Relaxed structures from a DFT study of these cases:
- a 2-atom Mn cluster on Ru(0001)
- a single Mn adatom on Ru(0001)
- a 3-atom Mn cluster on Ru(0001)
- a 4-atom Mn cluster on Ru(0001)
- a 5-atom Mn cluster on Ru(0001)
- a 6-atom Mn cluster on Ru(0001)

They can include metastable forms and reference structures, such as a clean host or a free molecule. Learned potentials proposed many of the starting structures, and made any amorphous part.

A slab (Mn5Ru64, net moment 5.3 μB), relaxed in PBEsol with the first 32 atoms held:
69
Lattice="10.7644 0 0 5.3822 9.3222 0 0 0 24.8492" pbc="T T F"
Ru 0 0 1.996
Ru 2.692 0 1.996
Ru 5.382 0 1.996
Ru 8.073 0 1.996
Ru 1.345 2.33 1.996
Ru 4.037 2.33 1.996
Ru 6.728 2.33 1.996
Ru 9.419 2.33 1.996
Ru 2.692 4.662 1.996
Ru 5.382 4.662 1.996
Ru 8.073 4.662 1.996
Ru 10.764 4.662 1.996
Ru 4.037 6.992 1.996
Ru 6.728 6.992 1.996
Ru 9.419 6.992 1.996
Ru 12.11 6.992 1.996
Ru 2.692 1.554 4.119
Ru 5.382 1.554 4.119
Ru 8.073 1.554 4.119
Ru 10.764 1.554 4.119
Ru 4.037 3.884 4.119
Ru 6.728 3.884 4.119
Ru 9.419 3.884 4.119
Ru 12.11 3.884 4.119
Ru 5.382 6.215 4.119
Ru 8.073 6.215 4.119
Ru 10.764 6.215 4.119
Ru 13.456 6.215 4.119
Ru 6.728 8.546 4.119
Ru 9.419 8.546 4.119
Ru 12.11 8.546 4.119
Ru 14.801 8.546 4.119
Ru 0.005 0.009 6.216
Ru 2.697 0.009 6.227
Ru 5.385 0.01 6.24
Ru 8.061 0.007 6.236
Ru 1.352 2.328 6.234
Ru 6.721 2.323 6.24
Ru 9.417 2.324 6.222
Ru 2.697 4.657 6.234
Ru 5.377 4.652 6.227
Ru 8.069 4.666 6.234
Ru 10.763 4.662 6.235
Ru 4.031 6.983 6.217
Ru 6.73 6.99 6.22
Ru 9.413 6.994 6.234
Ru 12.115 6.997 6.222
Ru 4.035 2.332 6.254
Ru 2.68 1.55 8.306
Ru 5.382 1.554 8.305
Ru 8.068 1.596 8.331
Ru 10.76 1.626 8.337
Ru 4.035 3.896 8.305
Ru 6.736 3.88 8.297
Ru 9.406 3.881 8.294
Ru 12.11 3.884 8.289
Ru 5.393 6.159 8.336
Ru 8.087 6.207 8.327
Ru 10.761 6.228 8.294
Ru 13.391 6.183 8.337
Ru 9.427 8.541 8.297
Ru 12.071 8.528 8.331
Ru 14.8 8.546 8.319
Ru 6.782 8.564 8.336
Mn 10.794 0.056 10.201
Mn 14.767 6.938 10.201
Mn 6.627 7.05 10.318
Mn 13.529 9.28 10.297
Mn 15.418 8.189 12.037

A slab (Mn6Ru64, net moment 7.7 μB), relaxed in r2SCAN+rVV10 with the first 32 atoms held:
70
Lattice="10.7864 0 0 5.3932 9.3413 0 0 0 24.9" pbc="T T F"
Ru 0 0 2
Ru 2.697 0 2
Ru 5.393 0 2
Ru 8.09 0 2
Ru 1.348 2.335 2
Ru 4.045 2.335 2
Ru 6.742 2.335 2
Ru 9.438 2.335 2
Ru 2.697 4.671 2
Ru 5.393 4.671 2
Ru 8.09 4.671 2
Ru 10.786 4.671 2
Ru 4.045 7.006 2
Ru 6.742 7.006 2
Ru 9.438 7.006 2
Ru 12.135 7.006 2
Ru 2.697 1.557 4.127
Ru 5.393 1.557 4.127
Ru 8.09 1.557 4.127
Ru 10.786 1.557 4.127
Ru 4.045 3.892 4.127
Ru 6.742 3.892 4.127
Ru 9.438 3.892 4.127
Ru 12.135 3.892 4.127
Ru 5.393 6.228 4.127
Ru 8.09 6.228 4.127
Ru 10.786 6.228 4.127
Ru 13.483 6.228 4.127
Ru 6.742 8.563 4.127
Ru 9.438 8.563 4.127
Ru 12.135 8.563 4.127
Ru 14.831 8.563 4.127
Ru 4.061 2.326 6.217
Ru 6.75 2.328 6.249
Ru 12.117 2.328 6.22
Ru 5.395 4.674 6.237
Ru 8.088 4.67 6.239
Ru 10.783 4.673 6.241
Ru 13.48 4.69 6.22
Ru 6.736 7.009 6.243
Ru 9.438 7.008 6.24
Ru 8.088 9.338 6.238
Ru 10.797 9.338 6.25
Ru 9.429 2.327 6.251
Ru 12.137 7.018 6.251
Ru 14.831 7.016 6.254
Ru 13.486 9.34 6.268
Ru 16.171 9.337 6.253
Ru 2.697 1.628 8.296
Ru 5.39 1.561 8.318
Ru 8.094 1.561 8.317
Ru 10.797 1.559 8.321
Ru 6.733 3.845 8.349
Ru 9.434 3.846 8.349
Ru 3.984 3.857 8.295
Ru 12.189 3.861 8.307
Ru 13.486 6.217 8.321
Ru 12.134 8.558 8.318
Ru 14.838 8.559 8.319
Ru 5.358 6.243 8.365
Ru 8.102 6.22 8.355
Ru 10.824 6.253 8.35
Ru 6.71 8.585 8.365
Ru 9.475 8.594 8.351
Mn 2.697 0.184 10.341
Mn 5.233 4.577 10.339
Mn 10.836 4.641 10.328
Mn 8.019 4.603 10.409
Mn 6.669 7.049 10.435
Mn 9.458 7.095 10.411

A slab (Mn6Ru64, net moment 8.6 μB), relaxed in r2SCAN+rVV10 with the first 32 atoms held:
70
Lattice="10.7864 0 0 5.3932 9.3413 0 0 0 24.9" pbc="T T F"
Ru 0 0 2
Ru 2.697 0 2
Ru 5.393 0 2
Ru 8.09 0 2
Ru 1.348 2.335 2
Ru 4.045 2.335 2
Ru 6.742 2.335 2
Ru 9.438 2.335 2
Ru 2.697 4.671 2
Ru 5.393 4.671 2
Ru 8.09 4.671 2
Ru 10.786 4.671 2
Ru 4.045 7.006 2
Ru 6.742 7.006 2
Ru 9.438 7.006 2
Ru 12.135 7.006 2
Ru 2.697 1.557 4.127
Ru 5.393 1.557 4.127
Ru 8.09 1.557 4.127
Ru 10.786 1.557 4.127
Ru 4.045 3.892 4.127
Ru 6.742 3.892 4.127
Ru 9.438 3.892 4.127
Ru 12.135 3.892 4.127
Ru 5.393 6.228 4.127
Ru 8.09 6.228 4.127
Ru 10.786 6.228 4.127
Ru 13.483 6.228 4.127
Ru 6.742 8.563 4.127
Ru 9.438 8.563 4.127
Ru 12.135 8.563 4.127
Ru 14.831 8.563 4.127
Ru 0.003 0.001 6.231
Ru 2.691 0.006 6.242
Ru 5.398 0.008 6.225
Ru 1.354 2.345 6.241
Ru 9.44 2.334 6.232
Ru 8.086 4.672 6.237
Ru 10.798 4.674 6.24
Ru 6.73 7.005 6.228
Ru 9.444 7.004 6.237
Ru 14.824 6.996 6.245
Ru 13.481 9.333 6.243
Ru 4.047 2.347 6.254
Ru 6.734 2.336 6.253
Ru 2.698 4.669 6.266
Ru 5.385 4.667 6.253
Ru 12.145 7 6.25
Ru 5.354 1.535 8.337
Ru 8.094 1.541 8.341
Ru 2.7 1.552 8.313
Ru 10.825 1.58 8.347
Ru 4.047 3.886 8.321
Ru 9.468 3.929 8.334
Ru 12.122 3.888 8.316
Ru 5.401 6.231 8.323
Ru 10.783 6.231 8.312
Ru 13.48 6.236 8.32
Ru 8.08 6.297 8.314
Ru 6.765 8.54 8.332
Ru 12.069 8.533 8.328
Ru 14.845 8.508 8.336
Ru 9.441 8.568 8.304
Ru 6.703 3.902 8.37
Mn 10.764 0.002 10.415
Mn 6.758 2.256 10.43
Mn 9.565 2.462 10.367
Mn 8.111 4.798 10.359
Mn 13.403 9.119 10.369
Mn 8.719 1.228 12.363

A slab (Mn6Ru64, net moment 7.1 μB), relaxed in RPBE with the first 32 atoms held:
70
Lattice="10.9376 0 0 5.4688 9.4723 0 0 0 25.2491" pbc="T T F"
Ru 0 0 2.028
Ru 2.735 0 2.028
Ru 5.469 0 2.028
Ru 8.203 0 2.028
Ru 1.367 2.368 2.028
Ru 4.102 2.368 2.028
Ru 6.837 2.368 2.028
Ru 9.57 2.368 2.028
Ru 2.735 4.737 2.028
Ru 5.469 4.737 2.028
Ru 8.203 4.737 2.028
Ru 10.937 4.737 2.028
Ru 4.102 7.104 2.028
Ru 6.836 7.104 2.028
Ru 9.57 7.104 2.028
Ru 12.305 7.104 2.028
Ru 2.735 1.579 4.185
Ru 5.469 1.579 4.185
Ru 8.203 1.579 4.185
Ru 10.937 1.579 4.185
Ru 4.102 3.947 4.185
Ru 6.836 3.947 4.185
Ru 9.57 3.947 4.185
Ru 12.305 3.947 4.185
Ru 5.469 6.315 4.185
Ru 8.203 6.315 4.185
Ru 10.937 6.315 4.185
Ru 13.672 6.315 4.185
Ru 6.837 8.683 4.185
Ru 9.57 8.683 4.185
Ru 12.305 8.683 4.185
Ru 15.039 8.683 4.185
Ru 2.731 -0.001 6.324
Ru 4.116 2.36 6.311
Ru 6.844 2.36 6.335
Ru 9.563 2.36 6.336
Ru 12.288 2.363 6.312
Ru 5.468 4.74 6.324
Ru 8.203 4.733 6.321
Ru 10.935 4.738 6.325
Ru 13.668 4.753 6.312
Ru 6.829 7.109 6.322
Ru 9.573 7.107 6.321
Ru 12.308 7.115 6.336
Ru 15.039 7.113 6.34
Ru 10.949 9.47 6.335
Ru 16.398 9.469 6.34
Ru 13.675 9.471 6.354
Ru 2.734 1.649 8.422
Ru 5.467 1.579 8.429
Ru 8.208 1.58 8.427
Ru 10.946 1.579 8.433
Ru 4.041 3.912 8.422
Ru 12.35 3.921 8.433
Ru 13.676 6.307 8.433
Ru 12.306 8.679 8.427
Ru 15.045 8.679 8.431
Ru 6.829 3.896 8.467
Ru 9.563 3.901 8.471
Ru 5.435 6.337 8.486
Ru 8.214 6.309 8.471
Ru 10.975 6.344 8.471
Ru 6.8 8.702 8.485
Ru 9.612 8.715 8.466
Mn 2.756 0.117 10.439
Mn 5.377 4.659 10.441
Mn 10.914 4.75 10.445
Mn 8.134 4.709 10.496
Mn 6.835 7.11 10.533
Mn 9.563 7.181 10.495

A slab (Mn6Ru64, net moment 6.8 μB), relaxed in PBEsol with the first 32 atoms held:
70
Lattice="10.7644 0 0 5.3822 9.3222 0 0 0 24.8492" pbc="T T F"
Ru 0 0 1.996
Ru 2.692 0 1.996
Ru 5.382 0 1.996
Ru 8.073 0 1.996
Ru 1.345 2.33 1.996
Ru 4.037 2.33 1.996
Ru 6.728 2.33 1.996
Ru 9.419 2.33 1.996
Ru 2.692 4.662 1.996
Ru 5.382 4.662 1.996
Ru 8.073 4.662 1.996
Ru 10.764 4.662 1.996
Ru 4.037 6.992 1.996
Ru 6.728 6.992 1.996
Ru 9.419 6.992 1.996
Ru 12.11 6.992 1.996
Ru 2.692 1.554 4.119
Ru 5.382 1.554 4.119
Ru 8.073 1.554 4.119
Ru 10.764 1.554 4.119
Ru 4.037 3.884 4.119
Ru 6.728 3.884 4.119
Ru 9.419 3.884 4.119
Ru 12.11 3.884 4.119
Ru 5.382 6.215 4.119
Ru 8.073 6.215 4.119
Ru 10.764 6.215 4.119
Ru 13.456 6.215 4.119
Ru 6.728 8.546 4.119
Ru 9.419 8.546 4.119
Ru 12.11 8.546 4.119
Ru 14.801 8.546 4.119
Ru 2.687 0.001 6.228
Ru 5.393 0 6.235
Ru 4.049 2.324 6.218
Ru 6.734 2.321 6.235
Ru 9.414 2.322 6.236
Ru 12.096 2.327 6.221
Ru 5.38 4.665 6.227
Ru 8.073 4.655 6.218
Ru 10.762 4.663 6.229
Ru 13.452 4.675 6.221
Ru 6.72 6.997 6.218
Ru 9.424 6.996 6.218
Ru 12.115 7.001 6.236
Ru 14.799 6.999 6.239
Ru 16.14 9.321 6.239
Ru 13.458 9.321 6.252
Ru 2.693 1.618 8.31
Ru 5.383 1.554 8.305
Ru 8.08 1.554 8.298
Ru 10.773 1.554 8.309
Ru 6.726 3.833 8.337
Ru 9.407 3.839 8.343
Ru 3.982 3.851 8.31
Ru 12.145 3.864 8.32
Ru 8.08 6.211 8.332
Ru 10.798 6.248 8.344
Ru 13.46 6.208 8.309
Ru 12.114 8.54 8.298
Ru 14.806 8.543 8.303
Ru 9.463 8.573 8.337
Ru 5.352 6.241 8.361
Ru 6.69 8.559 8.361
Mn 2.715 0.051 10.23
Mn 5.35 4.615 10.23
Mn 10.675 4.713 10.246
Mn 8.001 4.685 10.289
Mn 6.776 6.964 10.322
Mn 9.362 7.043 10.29

A slab (Mn6Ru64, net moment 8.6 μB), relaxed in RPBE with the first 32 atoms held:
70
Lattice="10.9376 0 0 5.4688 9.4723 0 0 0 25.2491" pbc="T T F"
Ru 0 0 2.028
Ru 2.735 0 2.028
Ru 5.469 0 2.028
Ru 8.203 0 2.028
Ru 1.367 2.368 2.028
Ru 4.102 2.368 2.028
Ru 6.837 2.368 2.028
Ru 9.57 2.368 2.028
Ru 2.735 4.737 2.028
Ru 5.469 4.737 2.028
Ru 8.203 4.737 2.028
Ru 10.937 4.737 2.028
Ru 4.102 7.104 2.028
Ru 6.836 7.104 2.028
Ru 9.57 7.104 2.028
Ru 12.305 7.104 2.028
Ru 2.735 1.579 4.185
Ru 5.469 1.579 4.185
Ru 8.203 1.579 4.185
Ru 10.937 1.579 4.185
Ru 4.102 3.947 4.185
Ru 6.836 3.947 4.185
Ru 9.57 3.947 4.185
Ru 12.305 3.947 4.185
Ru 5.469 6.315 4.185
Ru 8.203 6.315 4.185
Ru 10.937 6.315 4.185
Ru 13.672 6.315 4.185
Ru 6.837 8.683 4.185
Ru 9.57 8.683 4.185
Ru 12.305 8.683 4.185
Ru 15.039 8.683 4.185
Ru 0.003 0.002 6.322
Ru 2.728 0.004 6.331
Ru 5.474 0.006 6.316
Ru 1.371 2.377 6.326
Ru 4.103 2.378 6.338
Ru 6.823 2.371 6.329
Ru 9.574 2.369 6.312
Ru 5.461 4.733 6.338
Ru 8.2 4.738 6.326
Ru 10.949 4.739 6.325
Ru 6.825 7.104 6.319
Ru 9.575 7.101 6.325
Ru 12.315 7.1 6.337
Ru 15.031 7.095 6.33
Ru 13.668 9.461 6.324
Ru 2.736 4.734 6.352
Ru 2.737 1.573 8.422
Ru 8.198 1.567 8.447
Ru 4.105 3.942 8.43
Ru 12.297 3.942 8.426
Ru 5.476 6.316 8.432
Ru 10.934 6.32 8.422
Ru 13.672 6.318 8.429
Ru 8.197 6.379 8.437
Ru 9.571 8.684 8.416
Ru 5.43 1.558 8.452
Ru 10.973 1.605 8.473
Ru 6.793 3.953 8.491
Ru 9.61 3.984 8.461
Ru 15.051 8.626 8.458
Ru 6.853 8.662 8.454
Ru 12.245 8.652 8.458
Mn 9.585 2.438 10.45
Mn 13.621 9.366 10.449
Mn 10.855 0.047 10.529
Mn 6.86 2.273 10.528
Mn 8.24 4.801 10.461
Mn 8.809 1.26 12.45

A slab (Mn6Ru64, net moment 8.7 μB), relaxed in PBEsol with the first 32 atoms held:
70
Lattice="10.7644 0 0 5.3822 9.3222 0 0 0 24.8492" pbc="T T F"
Ru 0 0 1.996
Ru 2.692 0 1.996
Ru 5.382 0 1.996
Ru 8.073 0 1.996
Ru 1.345 2.33 1.996
Ru 4.037 2.33 1.996
Ru 6.728 2.33 1.996
Ru 9.419 2.33 1.996
Ru 2.692 4.662 1.996
Ru 5.382 4.662 1.996
Ru 8.073 4.662 1.996
Ru 10.764 4.662 1.996
Ru 4.037 6.992 1.996
Ru 6.728 6.992 1.996
Ru 9.419 6.992 1.996
Ru 12.11 6.992 1.996
Ru 2.692 1.554 4.119
Ru 5.382 1.554 4.119
Ru 8.073 1.554 4.119
Ru 10.764 1.554 4.119
Ru 4.037 3.884 4.119
Ru 6.728 3.884 4.119
Ru 9.419 3.884 4.119
Ru 12.11 3.884 4.119
Ru 5.382 6.215 4.119
Ru 8.073 6.215 4.119
Ru 10.764 6.215 4.119
Ru 13.456 6.215 4.119
Ru 6.728 8.546 4.119
Ru 9.419 8.546 4.119
Ru 12.11 8.546 4.119
Ru 14.801 8.546 4.119
Ru 0.001 0.002 6.224
Ru 2.684 0.002 6.234
Ru 5.388 0.005 6.223
Ru 1.35 2.338 6.225
Ru 4.039 2.339 6.237
Ru 6.713 2.335 6.226
Ru 9.425 2.333 6.209
Ru 5.376 4.659 6.238
Ru 8.068 4.662 6.231
Ru 10.777 4.666 6.225
Ru 6.719 6.99 6.226
Ru 9.422 6.987 6.231
Ru 12.119 6.99 6.24
Ru 14.794 6.982 6.232
Ru 13.451 9.309 6.222
Ru 2.692 4.659 6.252
Ru 2.694 1.549 8.296
Ru 5.342 1.531 8.33
Ru 8.067 1.542 8.312
Ru 10.803 1.575 8.346
Ru 4.039 3.882 8.302
Ru 9.464 3.926 8.335
Ru 12.104 3.879 8.298
Ru 5.389 6.214 8.309
Ru 10.763 6.221 8.297
Ru 13.458 6.217 8.303
Ru 8.068 6.272 8.323
Ru 6.744 8.528 8.331
Ru 9.414 8.545 8.292
Ru 12.053 8.516 8.344
Ru 14.815 8.491 8.336
Ru 6.681 3.887 8.371
Mn 9.394 2.365 10.217
Mn 13.436 9.272 10.229
Mn 10.659 0.07 10.334
Mn 6.764 2.213 10.31
Mn 8.109 4.655 10.261
Mn 8.67 1.279 12.074
